Relaxed surfaces of CoNiSi4 (P4/mmm)

Miller indices refer to the conventional cell with roughly a = 3.8 Å, c = 5.3 Å. A slab's termination, or an adsorbate's site, needn't be the most stable one. Unless it was free, the lattice is the bulk crystal's, which may come from another functional.

A (101) slab (5 Co, 5 Ni and 20 Si atoms), relaxed in PBEsol:
30
Lattice="3.7748 0 0 0 6.5264 0 0 0 27.9017" pbc="T T F"
Si 1.887 3.275 7.149
Si 0 6.474 7.13
Ni 1.887 1.067 7.797
Co 0 4.329 7.821
Si 0 2.166 8.57
Si 1.887 5.404 8.551
Si 1.887 1.085 10.107
Si 0 4.307 10.086
Co 0 2.152 10.89
Ni 1.887 5.415 10.886
Si 1.887 3.22 11.624
Si 0 6.521 11.654
Si 0 2.136 13.177
Si 1.887 5.437 13.196
Ni 1.887 3.239 13.951
Co 0 6.503 13.951
Si 1.887 1.042 14.706
Si 0 4.343 14.725
Si 0 6.484 16.248
Si 1.887 3.259 16.278
Ni 1.887 1.064 17.016
Co 0 4.327 17.012
Si 0 2.172 17.816
Si 1.887 5.394 17.794
Si 0 4.313 19.332
Si 1.887 1.075 19.351
Co 0 2.15 20.081
Ni 1.887 5.412 20.104
Si 0 0.005 20.771
Si 1.887 3.204 20.752

A (100) slab (4 Co, 4 Ni and 16 Si atoms), relaxed in PBEsol with the first 12 atoms held:
24
Lattice="3.7748 0 0 0 5.3239 0 0 0 27.2319" pbc="T T F"
Co 0 0 10.785
Si 1.887 1.31 10.785
Si 1.887 4.014 10.785
Si 0 1.31 12.672
Ni 1.887 2.662 12.672
Si 0 4.014 12.672
Co 0 0 14.56
Si 1.887 1.31 14.56
Si 1.887 4.014 14.56
Si 0 1.31 16.447
Ni 1.887 2.662 16.447
Si 0 4.014 16.447
Co 0 0 7.015
Si 1.887 1.376 6.988
Si 1.887 3.948 6.988
Si 0 1.299 8.85
Si 0 4.025 8.85
Ni 1.887 2.662 8.953
Co 0 0 18.283
Si 1.887 1.315 18.382
Si 1.887 4.008 18.382
Ni 1.887 2.662 20.248
Si 0 1.234 20.259
Si 0 4.09 20.259

A (201) slab (6 Co, 6 Ni and 24 Si atoms), relaxed in PBEsol with the first 14 atoms held:
36
Lattice="3.7748 0 0 0 11.2971 0 0 0 24.6936" pbc="T T F"
Si 1.887 2.522 10.568
Si 0 8.171 10.568
Co 0 3.757 11.005
Si 1.887 4.991 11.443
Si 0 10.64 11.443
Ni 1.887 0.617 11.895
Si 0 1.892 12.347
Si 1.887 7.54 12.347
Co 0 8.774 12.784
Si 0 4.36 13.222
Si 1.887 10.009 13.222
Ni 1.887 5.635 13.674
Si 1.887 1.261 14.126
Si 0 6.909 14.126
Si 1.887 3.881 7.189
Co 0 5.095 7.521
Si 1.887 6.388 7.899
Si 0 0.625 8.011
Ni 1.887 1.9 8.351
Si 1.887 8.771 8.738
Si 0 3.187 8.763
Co 0 10.008 9.221
Si 1.887 11.253 9.648
Si 0 5.651 9.673
Ni 1.887 6.886 10.187
Co 0 2.506 14.501
Si 1.887 3.7 15.006
Si 0 9.388 15.019
Ni 1.887 10.688 15.487
Si 0 0.664 15.942
Si 1.887 6.226 15.937
Co 0 7.478 16.313
Si 1.887 8.693 16.665
Si 0 2.988 16.779
Ni 1.887 4.281 17.193
Si 0 5.583 17.533

A (112) slab (6 Co, 6 Ni and 24 Si atoms), relaxed in PBEsol:
36
Lattice="5.3384 0 0 0 7.5394 0 0 0 23.4744" pbc="T T F"
Ni 2.669 1.849 7.016
Si 1.253 3.761 7.004
Si 4.086 3.761 7.004
Co 2.669 5.633 7.015
Si 1.242 7.492 6.981
Si 4.097 7.492 6.981
Si 1.343 5.612 8.834
Si 3.996 5.612 8.834
Si 1.33 1.88 8.874
Si 4.008 1.88 8.874
Co 0 3.752 8.976
Ni 0 7.509 8.982
Co 2.669 1.863 10.749
Si 1.337 3.735 10.799
Si 4.002 3.735 10.799
Ni 2.669 5.638 10.755
Si 1.333 7.536 10.833
Si 4.005 7.536 10.833
Si 1.336 1.852 12.641
Si 4.002 1.852 12.641
Ni 0 3.75 12.719
Si 1.332 5.653 12.675
Si 4.006 5.653 12.675
Co 0 7.526 12.726
Ni 2.669 1.879 14.493
Co 2.669 5.636 14.498
Si 1.327 3.777 14.64
Si 4.012 3.777 14.64
Si 1.339 7.508 14.6
Si 4 7.508 14.6
Ni 0 0 16.459
Si 1.427 1.896 16.493
Si 3.911 1.896 16.493
Co 0 3.755 16.459
Si 1.416 5.627 16.471
Si 3.922 5.627 16.471
